Relaxed structures: RaMg2S3

Films of RaMg2S3 with (010) faces were cut to different thicknesses. Each has the bulk's composition, and bare surfaces. Indices refer to the conventional cell of the ordered crystal (Immm). The in-plane lattice was held at the bulk's, and all atoms relaxed.

RaMg2S3 (Immm), relaxed in PBEsol:
{"group": "Immm", "cell": {"a": 4.141, "b": 5.203, "c": 12.969}, "sites": [["Mg", "4i", 0, 0, 0.3099], ["Ra", "2a", 0, 0, 0], ["S", "2c", 0, 0, 0.5], ["S", "4j", 0, 0.5, 0.2983]]}

RaMg2S3 (Immm), relaxed in r2SCAN+D4:
{"group": "Immm", "cell": {"a": 4.187, "b": 5.232, "c": 12.957}, "sites": [["Mg", "4i", 0, 0, 0.3098], ["Ra", "2a", 0, 0, 0], ["S", "2c", 0, 0, 0.5], ["S", "4j", 0, 0.5, 0.2955]]}

The (010) surface of RaMg2S3 (Immm), 5.2 Å film, relaxed in HSE06:
12
Lattice="12.9934 0 0 0 4.1885 0 0 0 15.6019" pbc="T T F"
S 3.768 0 6.322
S 9.225 0 6.322
Ra 6.497 2.094 6.628
S 0 2.094 6.67
Mg 2.431 2.094 6.752
Mg 10.562 2.094 6.752
Mg 4.065 0 8.85
S 6.497 0 8.932
Mg 8.928 0 8.85
Ra 0 0 8.974
S 2.729 2.094 9.279
S 10.265 2.094 9.279

The (010) surface of RaMg2S3 (Immm), 5.2 Å film, relaxed in PBEsol:
12
Lattice="12.9701 0 0 0 4.1409 0 0 0 15.6019" pbc="T T F"
S 3.798 0 6.324
S 9.172 0 6.324
Ra 6.485 2.07 6.647
S 0 2.07 6.659
Mg 2.434 2.07 6.747
Mg 10.536 2.07 6.747
Mg 4.051 0 8.854
S 6.485 0 8.943
Mg 8.919 0 8.854
Ra 0 0 8.955
S 2.687 2.07 9.278
S 10.283 2.07 9.278

The (010) surface of RaMg2S3 (Immm), 5.2 Å film, relaxed in r2SCAN:
12
Lattice="12.9959 0 0 0 4.2068 0 0 0 15.6019" pbc="T T F"
S 3.759 0 6.322
S 9.237 0 6.322
Ra 6.498 2.103 6.619
S 0 2.103 6.665
Mg 2.431 2.103 6.749
Mg 10.565 2.103 6.749
Mg 4.067 0 8.852
S 6.498 0 8.937
Mg 8.929 0 8.852
Ra 0 0 8.983
S 2.739 2.103 9.28
S 10.257 2.103 9.28

The (010) surface of RaMg2S3 (Immm), 5.2 Å film, relaxed in r2SCAN+D4:
12
Lattice="12.9597 0 0 0 4.1853 0 0 0 15.6019" pbc="T T F"
S 3.754 0 6.321
S 9.205 0 6.321
Ra 6.48 2.093 6.612
S 0 2.093 6.662
Mg 2.423 2.093 6.747
Mg 10.537 2.093 6.747
Mg 4.057 0 8.855
S 6.48 0 8.94
Mg 8.903 0 8.855
Ra 0 0 8.99
S 2.725 2.093 9.281
S 10.234 2.093 9.281

The (010) surface of RaMg2S3 (Immm), 7.8 Å film, relaxed in HSE06:
18
Lattice="12.9934 0 0 0 4.1885 0 0 0 18.2039" pbc="T T F"
S 3.876 0 6.367
S 9.117 0 6.367
S 0 2.094 6.58
Mg 2.411 2.094 6.594
Ra 6.497 2.094 6.634
Mg 10.582 2.094 6.594
Ra 0 0 9.102
Mg 4.01 0 9.102
S 6.497 0 9.102
Mg 8.983 0 9.102
S 2.752 2.094 9.102
S 10.241 2.094 9.102
S 0 2.094 11.624
Mg 2.411 2.094 11.61
Ra 6.497 2.094 11.57
Mg 10.582 2.094 11.61
S 3.876 0 11.837
S 9.117 0 11.837

The (010) surface of RaMg2S3 (Immm), 7.8 Å film, relaxed in PBEsol:
18
Lattice="12.9701 0 0 0 4.1409 0 0 0 18.2039" pbc="T T F"
S 3.899 0 6.388
S 9.071 0 6.388
S 0 2.07 6.587
Mg 2.41 2.07 6.596
Mg 10.56 2.07 6.596
Ra 6.485 2.07 6.664
Ra 0 0 9.102
Mg 3.995 0 9.102
S 6.485 0 9.102
Mg 8.975 0 9.102
S 2.702 2.07 9.102
S 10.269 2.07 9.102
Ra 6.485 2.07 11.54
S 0 2.07 11.617
Mg 2.41 2.07 11.608
Mg 10.56 2.07 11.608
S 3.899 0 11.816
S 9.071 0 11.816

The (010) surface of RaMg2S3 (Immm), 7.8 Å film, relaxed in r2SCAN:
18
Lattice="12.9959 0 0 0 4.2068 0 0 0 18.2039" pbc="T T F"
S 3.868 0 6.363
S 9.128 0 6.363
S 0 2.103 6.568
Mg 2.412 2.103 6.591
Ra 6.498 2.103 6.622
Mg 10.584 2.103 6.591
Ra 0 0 9.102
Mg 4.01 0 9.102
S 6.498 0 9.102
Mg 8.986 0 9.102
S 2.759 2.103 9.102
S 10.237 2.103 9.102
S 0 2.103 11.636
Mg 2.412 2.103 11.613
Ra 6.498 2.103 11.582
Mg 10.584 2.103 11.613
S 3.868 0 11.841
S 9.128 0 11.841

The (010) surface of RaMg2S3 (Immm), 7.8 Å film, relaxed in r2SCAN+D4:
18
Lattice="12.9597 0 0 0 4.1853 0 0 0 18.2039" pbc="T T F"
S 3.859 0 6.364
S 9.101 0 6.364
S 0 2.093 6.567
Mg 2.404 2.093 6.591
Ra 6.48 2.093 6.619
Mg 10.555 2.093 6.591
Ra 0 0 9.102
Mg 4 0 9.102
S 6.48 0 9.102
Mg 8.959 0 9.102
S 2.745 2.093 9.102
S 10.215 2.093 9.102
S 0 2.093 11.637
Mg 2.404 2.093 11.613
Ra 6.48 2.093 11.584
Mg 10.555 2.093 11.613
S 3.859 0 11.84
S 9.101 0 11.84

The (010) surface of RaMg2S3 (Immm), 10.4 Å film, relaxed in HSE06:
24
Lattice="12.9934 0 0 0 4.1885 0 0 0 20.8058" pbc="T T F"
S 3.848 0 6.346
S 9.145 0 6.346
S 0 2.094 6.561
Mg 2.415 2.094 6.614
Mg 10.578 2.094 6.614
Ra 6.497 2.094 6.655
Ra 0 0 9.005
Mg 4.008 0 8.992
Mg 8.985 0 8.992
S 6.497 0 9.061
S 2.686 2.094 9.125
S 10.308 2.094 9.125
S 3.811 0 11.68
S 9.182 0 11.68
S 0 2.094 11.744
Mg 2.489 2.094 11.814
Ra 6.497 2.094 11.801
Mg 10.505 2.094 11.814
Ra 0 0 14.15
Mg 4.081 0 14.192
S 6.497 0 14.245
Mg 8.912 0 14.192
S 2.648 2.094 14.46
S 10.345 2.094 14.46

The (010) surface of RaMg2S3 (Immm), 10.4 Å film, relaxed in PBEsol:
24
Lattice="12.9701 0 0 0 4.1409 0 0 0 20.8058" pbc="T T F"
S 3.871 0 6.372
S 9.099 0 6.372
S 0 2.07 6.581
Mg 2.415 2.07 6.627
Mg 10.555 2.07 6.627
Ra 6.485 2.07 6.696
Ra 0 0 9.013
Mg 3.999 0 9.008
Mg 8.971 0 9.008
S 6.485 0 9.081
S 2.643 2.07 9.14
S 10.327 2.07 9.14
S 3.842 0 11.665
S 9.128 0 11.665
S 0 2.07 11.725
Mg 2.486 2.07 11.798
Ra 6.485 2.07 11.793
Mg 10.484 2.07 11.798
Ra 0 0 14.11
Mg 4.07 0 14.179
S 6.485 0 14.225
Mg 8.9 0 14.179
S 2.614 2.07 14.434
S 10.356 2.07 14.434

The (010) surface of RaMg2S3 (Immm), 10.4 Å film, relaxed in r2SCAN:
24
Lattice="12.9959 0 0 0 4.2068 0 0 0 20.8058" pbc="T T F"
S 3.841 0 6.343
S 9.155 0 6.343
S 0 2.103 6.547
Mg 2.416 2.103 6.608
Ra 6.498 2.103 6.64
Mg 10.58 2.103 6.608
Ra 0 0 9.007
Mg 4.009 0 8.997
Mg 8.987 0 8.997
S 6.498 0 9.059
S 2.694 2.103 9.122
S 10.302 2.103 9.122
S 3.804 0 11.684
S 9.192 0 11.684
S 0 2.103 11.747
Mg 2.489 2.103 11.809
Ra 6.498 2.103 11.799
Mg 10.507 2.103 11.809
Ra 0 0 14.166
Mg 4.082 0 14.198
Mg 8.914 0 14.198
S 6.498 0 14.259
S 2.657 2.103 14.462
S 10.339 2.103 14.462

The (010) surface of RaMg2S3 (Immm), 10.4 Å film, relaxed in r2SCAN+D4:
24
Lattice="12.9597 0 0 0 4.1853 0 0 0 20.8058" pbc="T T F"
S 3.834 0 6.348
S 9.126 0 6.348
S 0 2.093 6.549
Mg 2.408 2.093 6.611
Ra 6.48 2.093 6.641
Mg 10.551 2.093 6.611
Ra 0 0 9.013
Mg 3.999 0 9.002
Mg 8.96 0 9.002
S 6.48 0 9.067
S 2.682 2.093 9.125
S 10.278 2.093 9.125
S 3.798 0 11.681
S 9.162 0 11.681
S 0 2.093 11.739
Mg 2.481 2.093 11.804
Ra 6.48 2.093 11.793
Mg 10.479 2.093 11.804
Ra 0 0 14.164
Mg 4.071 0 14.195
Mg 8.888 0 14.195
S 6.48 0 14.256
S 2.646 2.093 14.458
S 10.314 2.093 14.458

The (010) surface of RaMg2S3 (Immm), 13.0 Å film, relaxed in HSE06:
30
Lattice="12.9934 0 0 0 4.1885 0 0 0 23.4078" pbc="T T F"
S 3.855 0 6.339
S 9.138 0 6.339
S 0 2.094 6.567
Mg 2.412 2.094 6.595
Ra 6.497 2.094 6.633
Mg 10.582 2.094 6.595
Ra 0 0 9.042
Mg 4.014 0 9.008
Mg 8.98 0 9.008
S 6.497 0 9.055
S 2.707 2.094 9.104
S 10.286 2.094 9.104
S 3.879 0 11.704
S 9.115 0 11.704
S 0 2.094 11.704
Mg 2.478 2.094 11.704
Ra 6.497 2.094 11.704
Mg 10.515 2.094 11.704
S 2.707 2.094 14.303
S 10.286 2.094 14.303
Ra 0 0 14.365
Mg 4.014 0 14.399
S 6.497 0 14.352
Mg 8.98 0 14.399
S 0 2.094 16.841
Mg 2.412 2.094 16.813
Ra 6.497 2.094 16.774
Mg 10.582 2.094 16.813
S 3.855 0 17.068
S 9.138 0 17.068

The (010) surface of RaMg2S3 (Immm), 13.0 Å film, relaxed in PBEsol:
30
Lattice="12.9701 0 0 0 4.1409 0 0 0 23.4078" pbc="T T F"
S 3.88 0 6.375
S 9.09 0 6.375
S 0 2.07 6.598
Mg 2.414 2.07 6.615
Mg 10.556 2.07 6.615
Ra 6.485 2.07 6.687
Mg 4.003 0 9.032
Mg 8.967 0 9.032
Ra 0 0 9.061
S 6.485 0 9.087
S 2.665 2.07 9.123
S 10.305 2.07 9.123
S 3.899 0 11.704
S 9.071 0 11.704
S 0 2.07 11.704
Mg 2.469 2.07 11.704
Ra 6.485 2.07 11.704
Mg 10.501 2.07 11.704
Ra 0 0 14.347
S 6.485 0 14.321
S 2.665 2.07 14.285
S 10.305 2.07 14.285
Mg 4.003 0 14.376
Mg 8.967 0 14.376
Ra 6.485 2.07 16.721
S 0 2.07 16.81
Mg 2.414 2.07 16.793
Mg 10.556 2.07 16.793
S 3.88 0 17.033
S 9.09 0 17.033

The (010) surface of RaMg2S3 (Immm), 13.0 Å film, relaxed in r2SCAN:
30
Lattice="12.9959 0 0 0 4.2068 0 0 0 23.4078" pbc="T T F"
S 3.847 0 6.333
S 9.149 0 6.333
S 0 2.103 6.549
Mg 2.412 2.103 6.587
Ra 6.498 2.103 6.615
Mg 10.584 2.103 6.587
Ra 0 0 9.037
Mg 4.014 0 9.008
Mg 8.982 0 9.008
S 6.498 0 9.051
S 2.715 2.103 9.099
S 10.281 2.103 9.099
S 3.869 0 11.704
S 9.127 0 11.704
S 0 2.103 11.704
Mg 2.478 2.103 11.704
Ra 6.498 2.103 11.704
Mg 10.518 2.103 11.704
S 2.715 2.103 14.309
S 10.281 2.103 14.309
Ra 0 0 14.371
Mg 4.014 0 14.4
S 6.498 0 14.357
Mg 8.982 0 14.4
Mg 2.412 2.103 16.821
Ra 6.498 2.103 16.792
Mg 10.584 2.103 16.821
S 0 2.103 16.859
S 3.847 0 17.075
S 9.149 0 17.075

The (010) surface of RaMg2S3 (Immm), 13.0 Å film, relaxed in r2SCAN+D4:
30
Lattice="12.9597 0 0 0 4.1853 0 0 0 23.4078" pbc="T T F"
S 3.84 0 6.342
S 9.119 0 6.342
S 0 2.093 6.554
Mg 2.405 2.093 6.594
Ra 6.48 2.093 6.621
Mg 10.555 2.093 6.594
Ra 0 0 9.046
Mg 4.004 0 9.016
Mg 8.956 0 9.016
S 6.48 0 9.059
S 2.701 2.093 9.105
S 10.259 2.093 9.105
S 3.861 0 11.704
S 9.099 0 11.704
S 0 2.093 11.704
Mg 2.471 2.093 11.704
Ra 6.48 2.093 11.704
Mg 10.489 2.093 11.704
S 6.48 0 14.349
S 2.701 2.093 14.302
S 10.259 2.093 14.302
Ra 0 0 14.362
Mg 4.004 0 14.392
Mg 8.956 0 14.392
Mg 2.405 2.093 16.814
Ra 6.48 2.093 16.787
Mg 10.555 2.093 16.814
S 0 2.093 16.854
S 3.84 0 17.066
S 9.119 0 17.066
